Relaxed structures from a DFT study of Al(CH3)3Br adsorbed on Mo(110)

They can include metastable forms and reference structures, such as a clean host or a free molecule. Learned potentials proposed many of the starting structures, and made any amorphous part.

A slab (AlBrC3H9Mo64), relaxed in rev-vdW-DF2 with the first 32 atoms held:
78
Lattice="10.9074 0 0 -3.6358 10.2836 0 0 0 25" pbc="T T F"
Mo 0 0 6
Mo 2.727 0 6
Mo 5.454 0 6
Mo 8.181 0 6
Mo -0.909 2.571 6
Mo 1.818 2.571 6
Mo 4.545 2.571 6
Mo 7.272 2.571 6
Mo -1.818 5.142 6
Mo 0.909 5.142 6
Mo 3.636 5.142 6
Mo 6.363 5.142 6
Mo -2.727 7.713 6
Mo 0 7.713 6
Mo 2.727 7.713 6
Mo 5.454 7.713 6
Mo 0.909 1.285 8.226
Mo 3.636 1.285 8.226
Mo 6.363 1.285 8.226
Mo 9.089 1.285 8.226
Mo 0 3.856 8.226
Mo 2.727 3.856 8.226
Mo 5.454 3.856 8.226
Mo 8.181 3.856 8.226
Mo -0.909 6.427 8.226
Mo 1.818 6.427 8.226
Mo 4.545 6.427 8.226
Mo 7.272 6.427 8.226
Mo -1.818 8.998 8.226
Mo 0.909 8.998 8.226
Mo 3.636 8.998 8.226
Mo 6.363 8.998 8.226
Mo 5.455 0.001 10.476
Mo 8.181 0.004 10.456
Mo -0.91 2.571 10.456
Mo 1.82 2.57 10.455
Mo 4.547 2.567 10.475
Mo 7.283 2.575 10.456
Mo -1.818 5.139 10.465
Mo 0.907 5.145 10.459
Mo 3.633 5.139 10.457
Mo 6.363 5.144 10.47
Mo -0.013 7.71 10.461
Mo 2.721 7.714 10.457
Mo 5.449 7.716 10.457
Mo 8.18 7.71 10.462
Mo -3.623 10.279 10.463
Mo -0.9 10.278 10.479
Mo 0.903 1.305 12.584
Mo 6.41 1.27 12.609
Mo 9.082 1.287 12.603
Mo 3.567 1.351 12.627
Mo 0.002 3.861 12.596
Mo 2.734 3.862 12.606
Mo 5.453 3.88 12.592
Mo 8.188 3.855 12.604
Mo -0.912 6.407 12.593
Mo 1.815 6.441 12.604
Mo 4.535 6.427 12.603
Mo 7.264 6.406 12.589
Mo 0.974 8.978 12.61
Mo 3.694 8.963 12.604
Mo 6.345 8.997 12.585
Mo -1.843 8.977 12.674
H -2.493 9.707 14.706
Br 4.837 0.386 14.768
H -1.023 8.54 14.777
C -1.857 9.032 15.339
H -2.498 8.238 15.747
H 1.631 2.17 15.783
Al -0.96 10.252 16.652
C 1.999 1.807 16.758
H 2.764 2.518 17.108
H 1.154 1.87 17.465
H 0.717 8.537 17.631
C 0.178 9.417 18.015
H 0.923 10.118 18.422
H -0.434 9.072 18.866

A slab (AlBrC3H9Mo64), relaxed in rev-vdW-DF2 with the first 32 atoms held:
78
Lattice="10.9074 0 0 -3.6358 10.2836 0 0 0 25" pbc="T T F"
Mo 0 0 6
Mo 2.727 0 6
Mo 5.454 0 6
Mo 8.181 0 6
Mo -0.909 2.571 6
Mo 1.818 2.571 6
Mo 4.545 2.571 6
Mo 7.272 2.571 6
Mo -1.818 5.142 6
Mo 0.909 5.142 6
Mo 3.636 5.142 6
Mo 6.363 5.142 6
Mo -2.727 7.713 6
Mo 0 7.713 6
Mo 2.727 7.713 6
Mo 5.454 7.713 6
Mo 0.909 1.285 8.226
Mo 3.636 1.285 8.226
Mo 6.363 1.285 8.226
Mo 9.089 1.285 8.226
Mo 0 3.856 8.226
Mo 2.727 3.856 8.226
Mo 5.454 3.856 8.226
Mo 8.181 3.856 8.226
Mo -0.909 6.427 8.226
Mo 1.818 6.427 8.226
Mo 4.545 6.427 8.226
Mo 7.272 6.427 8.226
Mo -1.818 8.998 8.226
Mo 0.909 8.998 8.226
Mo 3.636 8.998 8.226
Mo 6.363 8.998 8.226
Mo 2.726 -0.001 10.47
Mo 10.903 0.003 10.457
Mo -0.912 2.576 10.457
Mo 1.819 2.574 10.457
Mo 4.549 2.571 10.475
Mo 7.271 2.569 10.476
Mo 0.905 5.142 10.459
Mo 3.637 5.14 10.455
Mo 6.371 5.136 10.479
Mo -1.819 5.155 10.461
Mo -2.725 7.714 10.462
Mo 0.003 7.714 10.465
Mo 2.727 7.714 10.456
Mo 5.462 7.702 10.463
Mo 1.818 10.272 10.456
Mo 4.541 10.282 10.456
Mo 6.393 1.247 12.609
Mo 9.143 1.242 12.605
Mo 0.907 1.295 12.603
Mo 3.613 1.279 12.592
Mo 2.725 3.848 12.606
Mo 8.222 3.802 12.61
Mo -0.014 3.855 12.604
Mo 5.369 3.9 12.628
Mo -0.89 6.437 12.592
Mo 1.814 6.424 12.596
Mo 4.525 6.427 12.584
Mo -1.8 9.013 12.588
Mo 0.913 8.992 12.604
Mo 3.632 9.005 12.604
Mo 6.358 9.015 12.585
Mo 7.283 6.459 12.674
H 6.38 6.817 14.709
Br 6.703 3.026 14.768
H 7.979 5.834 14.77
C 7.238 6.455 15.335
H 7.769 7.33 15.734
H 3.977 5.425 15.831
Al 6.415 5.199 16.663
C 4.458 5.218 16.802
H 4.052 4.265 17.176
H 4.125 6.006 17.5
H 8.614 4.194 17.589
C 7.615 4.41 17.999
H 7.213 3.476 18.422
H 7.759 5.106 18.843

A slab (AlBrC3H9Mo64), relaxed in rev-vdW-DF2 with the first 32 atoms held:
78
Lattice="10.9074 0 0 -3.6358 10.2836 0 0 0 25" pbc="T T F"
Mo 0 0 6
Mo 2.727 0 6
Mo 5.454 0 6
Mo 8.181 0 6
Mo -0.909 2.571 6
Mo 1.818 2.571 6
Mo 4.545 2.571 6
Mo 7.272 2.571 6
Mo -1.818 5.142 6
Mo 0.909 5.142 6
Mo 3.636 5.142 6
Mo 6.363 5.142 6
Mo -2.727 7.713 6
Mo 0 7.713 6
Mo 2.727 7.713 6
Mo 5.454 7.713 6
Mo 0.909 1.285 8.226
Mo 3.636 1.285 8.226
Mo 6.363 1.285 8.226
Mo 9.089 1.285 8.226
Mo 0 3.856 8.226
Mo 2.727 3.856 8.226
Mo 5.454 3.856 8.226
Mo 8.181 3.856 8.226
Mo -0.909 6.427 8.226
Mo 1.818 6.427 8.226
Mo 4.545 6.427 8.226
Mo 7.272 6.427 8.226
Mo -1.818 8.998 8.226
Mo 0.909 8.998 8.226
Mo 3.636 8.998 8.226
Mo 6.363 8.998 8.226
Mo 7.272 2.559 10.448
Mo 8.179 0.003 10.46
Mo 1.817 2.574 10.464
Mo 4.547 2.568 10.466
Mo 9.992 2.574 10.461
Mo 0.904 5.147 10.461
Mo 3.636 5.148 10.46
Mo 6.358 5.146 10.48
Mo 9.089 5.141 10.475
Mo -2.719 7.709 10.472
Mo 0.015 7.715 10.451
Mo 2.739 7.704 10.469
Mo 5.454 7.714 10.454
Mo -0.909 10.281 10.469
Mo 1.818 10.281 10.464
Mo 7.266 10.279 10.461
Mo 0.908 1.289 12.607
Mo 3.643 1.275 12.603
Mo 6.359 1.28 12.61
Mo 9.081 1.309 12.6
Mo 0.046 3.822 12.601
Mo 2.714 3.843 12.598
Mo 5.432 3.818 12.559
Mo 8.22 3.828 12.631
Mo -0.872 6.4 12.63
Mo 1.794 6.417 12.592
Mo 7.208 6.501 12.584
Mo -1.803 9.023 12.581
Mo 0.91 9.002 12.608
Mo 3.64 9.009 12.571
Mo 6.374 9.019 12.612
Mo 4.529 6.424 12.713
H 5.172 5.579 14.662
Br 8.453 5.58 14.756
H 4.388 7.264 14.862
H 6.542 9.257 15.337
C 4.765 6.348 15.38
H 3.925 5.862 15.897
H -2.829 8.83 16.123
C 6.983 8.755 16.222
Al 6.359 6.904 16.448
H 6.698 9.371 17.094
H 6.775 4.699 17.738
C 6.881 5.772 17.963
H 7.919 5.949 18.282
H 6.235 5.981 18.833

A slab (AlBrC3H9Mo64), relaxed in rev-vdW-DF2 with the first 32 atoms held:
78
Lattice="10.9074 0 0 -3.6358 10.2836 0 0 0 25" pbc="T T F"
Mo 0 0 6
Mo 2.727 0 6
Mo 5.454 0 6
Mo 8.181 0 6
Mo -0.909 2.571 6
Mo 1.818 2.571 6
Mo 4.545 2.571 6
Mo 7.272 2.571 6
Mo -1.818 5.142 6
Mo 0.909 5.142 6
Mo 3.636 5.142 6
Mo 6.363 5.142 6
Mo -2.727 7.713 6
Mo 0 7.713 6
Mo 2.727 7.713 6
Mo 5.454 7.713 6
Mo 0.909 1.285 8.226
Mo 3.636 1.285 8.226
Mo 6.363 1.285 8.226
Mo 9.089 1.285 8.226
Mo 0 3.856 8.226
Mo 2.727 3.856 8.226
Mo 5.454 3.856 8.226
Mo 8.181 3.856 8.226
Mo -0.909 6.427 8.226
Mo 1.818 6.427 8.226
Mo 4.545 6.427 8.226
Mo 7.272 6.427 8.226
Mo -1.818 8.998 8.226
Mo 0.909 8.998 8.226
Mo 3.636 8.998 8.226
Mo 6.363 8.998 8.226
Mo 5.455 0.001 10.476
Mo 8.181 0.005 10.456
Mo 1.82 2.57 10.455
Mo 4.547 2.567 10.475
Mo 7.283 2.575 10.456
Mo 9.997 2.571 10.455
Mo -1.818 5.139 10.465
Mo 0.907 5.145 10.459
Mo 3.633 5.139 10.458
Mo 6.363 5.144 10.47
Mo -0.013 7.71 10.462
Mo 2.721 7.714 10.457
Mo 5.449 7.716 10.457
Mo 8.18 7.71 10.463
Mo -3.623 10.28 10.463
Mo -0.9 10.278 10.479
Mo 0.902 1.306 12.583
Mo 6.409 1.269 12.61
Mo 9.081 1.288 12.603
Mo 3.567 1.351 12.625
Mo 0.001 3.862 12.595
Mo 2.734 3.862 12.606
Mo 5.453 3.881 12.592
Mo 8.188 3.855 12.604
Mo -0.912 6.408 12.594
Mo 1.815 6.442 12.604
Mo 4.535 6.427 12.603
Mo 7.264 6.406 12.589
Mo 0.974 8.978 12.611
Mo 3.693 8.963 12.605
Mo 6.344 8.997 12.584
Mo -1.842 8.976 12.673
H -2.531 9.685 14.695
Br 4.836 0.39 14.768
H -1.025 8.57 14.785
C -1.87 9.049 15.342
H 1.515 2.187 15.677
H -2.484 8.241 15.765
Al 2.622 0.043 16.626
C 1.923 1.877 16.654
H 2.69 2.615 16.94
H 1.103 1.966 17.389
H 0.661 8.677 17.717
C 0.1 9.565 18.049
H 4.459 0.009 18.447
H -0.531 9.246 18.897

A slab (AlBrC3H9Mo64), relaxed in rev-vdW-DF2 with the first 32 atoms held:
78
Lattice="10.9074 0 0 -3.6358 10.2836 0 0 0 25" pbc="T T F"
Mo 0 0 6
Mo 2.727 0 6
Mo 5.454 0 6
Mo 8.181 0 6
Mo -0.909 2.571 6
Mo 1.818 2.571 6
Mo 4.545 2.571 6
Mo 7.272 2.571 6
Mo -1.818 5.142 6
Mo 0.909 5.142 6
Mo 3.636 5.142 6
Mo 6.363 5.142 6
Mo -2.727 7.713 6
Mo 0 7.713 6
Mo 2.727 7.713 6
Mo 5.454 7.713 6
Mo 0.909 1.285 8.226
Mo 3.636 1.285 8.226
Mo 6.363 1.285 8.226
Mo 9.089 1.285 8.226
Mo 0 3.856 8.226
Mo 2.727 3.856 8.226
Mo 5.454 3.856 8.226
Mo 8.181 3.856 8.226
Mo -0.909 6.427 8.226
Mo 1.818 6.427 8.226
Mo 4.545 6.427 8.226
Mo 7.272 6.427 8.226
Mo -1.818 8.998 8.226
Mo 0.909 8.998 8.226
Mo 3.636 8.998 8.226
Mo 6.363 8.998 8.226
Mo 0 0 10.459
Mo 2.728 0.015 10.453
Mo 1.816 2.576 10.462
Mo 4.542 2.569 10.466
Mo 7.276 2.568 10.46
Mo 9.99 2.58 10.461
Mo 0.903 5.145 10.457
Mo 3.637 5.147 10.463
Mo 6.359 5.139 10.467
Mo 9.087 5.142 10.476
Mo -2.721 7.716 10.471
Mo -0.003 7.713 10.477
Mo 2.737 7.702 10.463
Mo 5.451 7.706 10.459
Mo 1.821 10.281 10.469
Mo 4.548 10.282 10.452
Mo 0.914 1.276 12.605
Mo 3.628 1.282 12.604
Mo 6.35 1.264 12.59
Mo 9.081 1.282 12.595
Mo 2.711 3.847 12.594
Mo 5.426 3.822 12.552
Mo -0.005 3.861 12.599
Mo -0.83 6.384 12.643
Mo 1.822 6.422 12.602
Mo 7.271 6.488 12.556
Mo -1.855 9.035 12.617
Mo 0.925 9.005 12.589
Mo 3.651 8.99 12.597
Mo 6.317 9.053 12.592
Mo 8.194 3.809 12.673
Mo 4.534 6.445 12.691
H 7.098 3.522 14.706
H 4.793 5.371 14.774
Br -2.104 7.344 14.786
H 8.745 4.337 14.895
H 5.295 7.139 14.892
C 7.808 4.02 15.419
C 5.177 6.18 15.449
H 8.12 3.226 16.117
Al 6.942 5.631 16.196
H 4.384 6.357 16.194
C 7.484 6.318 17.95
H 8.557 6.173 18.145
H 7.261 7.39 18.062
H 6.934 5.792 18.749

A slab (AlBrC3H9Mo64), relaxed in rev-vdW-DF2 with the first 32 atoms held:
78
Lattice="10.9074 0 0 -3.6358 10.2836 0 0 0 25" pbc="T T F"
Mo 0 0 6
Mo 2.727 0 6
Mo 5.454 0 6
Mo 8.181 0 6
Mo -0.909 2.571 6
Mo 1.818 2.571 6
Mo 4.545 2.571 6
Mo 7.272 2.571 6
Mo -1.818 5.142 6
Mo 0.909 5.142 6
Mo 3.636 5.142 6
Mo 6.363 5.142 6
Mo -2.727 7.713 6
Mo 0 7.713 6
Mo 2.727 7.713 6
Mo 5.454 7.713 6
Mo 0.909 1.285 8.226
Mo 3.636 1.285 8.226
Mo 6.363 1.285 8.226
Mo 9.089 1.285 8.226
Mo 0 3.856 8.226
Mo 2.727 3.856 8.226
Mo 5.454 3.856 8.226
Mo 8.181 3.856 8.226
Mo -0.909 6.427 8.226
Mo 1.818 6.427 8.226
Mo 4.545 6.427 8.226
Mo 7.272 6.427 8.226
Mo -1.818 8.998 8.226
Mo 0.909 8.998 8.226
Mo 3.636 8.998 8.226
Mo 6.363 8.998 8.226
Mo 2.724 0.02 10.449
Mo 0.905 5.162 10.444
Mo 5.457 7.709 10.45
Mo 0.007 0.003 10.496
Mo -0.903 2.572 10.472
Mo 1.808 2.58 10.465
Mo 4.543 2.571 10.458
Mo 7.272 2.567 10.461
Mo -1.813 5.13 10.451
Mo 3.64 5.14 10.467
Mo 6.368 5.138 10.461
Mo -2.728 7.718 10.469
Mo -0.012 7.715 10.462
Mo 2.727 7.712 10.453
Mo 1.82 10.282 10.462
Mo 4.549 10.271 10.465
Mo 3.631 1.282 12.605
Mo 6.361 1.303 12.615
Mo 9.036 1.337 12.603
Mo 5.458 3.83 12.614
Mo -0.014 3.889 12.611
Mo 2.74 3.852 12.588
Mo 8.127 3.9 12.604
Mo -0.871 6.445 12.642
Mo 1.839 6.425 12.59
Mo 4.513 6.416 12.585
Mo 7.238 6.407 12.573
Mo 0.942 9.012 12.571
Mo 3.617 8.993 12.582
Mo 0.974 1.258 12.663
Mo -1.812 8.948 12.689
Mo 6.356 8.945 12.72
H -0.734 6.704 14.648
C -1.274 7.723 14.618
H 5.159 8.577 14.593
Br -0.432 2.305 14.743
Al -3.061 9.804 14.91
H -0.552 8.336 15.184
C 5.979 9.014 15.221
H -2.132 7.51 15.285
H 5.496 9.83 15.784
H 6.221 8.191 15.917
H 2.33 0.379 16.595
C -2.285 10.167 16.685
H 0.694 0.541 17.276
H -2.144 9.238 17.259
